Relaxed surfaces of HfZr3O8 (P1)

Miller indices refer to the conventional cell with roughly a = 5.1 Å, b = 5.1 Å, c = 5.3 Å, alpha = 89.9°, beta = 90.0°, gamma = 89.8°. A slab's termination, or an adsorbate's site, needn't be the most stable one. Unless it was free, the lattice is the bulk crystal's, which may come from another functional.

A (001) slab (2 Hf, 16 O and 6 Zr atoms), relaxed in r2SCAN with the first 10 atoms held:
24
Lattice="5.0622 0 0 0.0131 5.0884 0 0 0 25.3445" pbc="T T F"
O 1.018 1.805 10.663
Hf 0.014 5.088 11.191
Zr 2.711 2.544 11.52
O 1.702 4.375 12.073
O 4.09 1.275 12.568
O 4.091 3.828 12.776
O 1.724 1.839 13.305
Zr 2.718 5.087 13.834
Zr 0.017 2.546 14.16
O 1.024 4.373 14.72
O 3.835 3.802 7.661
O 1.377 1.463 7.893
Zr 2.657 5.079 8.608
Zr 0.027 2.622 8.797
O 1.079 4.233 9.451
O 3.75 1.271 9.754
O 3.733 3.839 10.25
O 3.747 1.287 15.1
O 3.751 3.824 15.615
O 1.091 1.679 15.927
Hf 0.019 0.084 16.542
Zr 2.646 2.548 16.777
O 1.356 4.008 17.469
O 3.834 1.245 17.684

A (001) slab (2 Hf, 16 O and 6 Zr atoms), relaxed in r2SCAN with the first 16 atoms held:
24
Lattice="5.0622 0 0 0.0131 5.0884 0 0 0 25.3445" pbc="T T F"
O 3.834 1.245 6.41
O 1.356 4.008 6.625
Zr 2.646 2.548 7.317
Hf 0.019 0.084 7.552
O 1.091 1.679 8.168
O 3.751 3.824 8.479
O 3.747 1.287 8.994
O 1.024 4.373 9.375
Zr 0.017 2.546 9.935
Zr 2.718 5.087 10.26
O 1.724 1.839 10.79
O 4.091 3.828 11.318
O 4.09 1.275 11.526
O 1.702 4.375 12.022
Zr 2.711 2.544 12.574
Hf 0.014 5.088 12.904
O 1.098 1.705 13.477
O 3.755 3.816 13.841
O 3.787 1.25 14.347
O 1.105 4.177 14.634
Zr 0.041 2.597 15.315
Zr 2.662 5.064 15.475
O 1.383 1.425 16.222
O 3.841 3.786 16.428

A (001) slab with F added as an adsorbate (1 F, 2 Hf, 16 O and 6 Zr atoms, net moment 1 μB), relaxed in r2SCAN with the first 16 atoms held:
25
Lattice="5.0622 0 0 0.0131 5.0884 0 0 0 25.3445" pbc="T T F"
O 3.835 3.802 6.411
O 1.377 1.463 6.643
Zr 2.657 5.079 7.358
Zr 0.027 2.622 7.547
O 1.079 4.233 8.201
O 3.75 1.271 8.504
O 3.733 3.839 9
O 1.018 1.805 9.413
Hf 0.014 5.088 9.941
Zr 2.711 2.544 10.27
O 1.702 4.375 10.823
O 4.09 1.275 11.318
O 4.091 3.828 11.526
O 1.724 1.839 12.055
Zr 2.718 5.087 12.584
Zr 0.017 2.546 12.91
O 1.051 4.347 13.539
O 3.692 1.308 13.879
O 3.691 3.85 14.116
O 0.949 1.792 14.77
Hf 4.821 0.115 15.314
Zr 2.701 2.586 15.458
O 1.543 4.32 15.919
O 3.652 1.24 16.452
F 4.092 3.775 16.628

A (001) slab with F added as an adsorbate (1 F, 2 Hf, 16 O and 6 Zr atoms, net moment 1 μB), relaxed in r2SCAN with the first 16 atoms held:
25
Lattice="5.0622 0 0 0.0131 5.0884 0 0 0 25.3445" pbc="T T F"
O 3.834 1.245 6.41
O 1.356 4.008 6.625
Zr 2.646 2.548 7.317
Hf 0.019 0.084 7.552
O 1.091 1.679 8.168
O 3.751 3.824 8.479
O 3.747 1.287 8.994
O 1.024 4.373 9.375
Zr 0.017 2.546 9.935
Zr 2.718 5.087 10.26
O 1.724 1.839 10.79
O 4.091 3.828 11.318
O 4.09 1.275 11.526
O 1.702 4.375 12.022
Zr 2.711 2.544 12.574
Hf 0.014 5.088 12.904
O 1.047 1.777 13.515
O 3.687 3.857 13.868
O 3.689 1.294 14.099
O 0.948 4.348 14.739
Zr 4.821 2.656 15.323
Zr 2.691 0.036 15.431
O 1.558 1.779 15.887
O 3.639 3.772 16.45
F 4.071 1.204 16.628
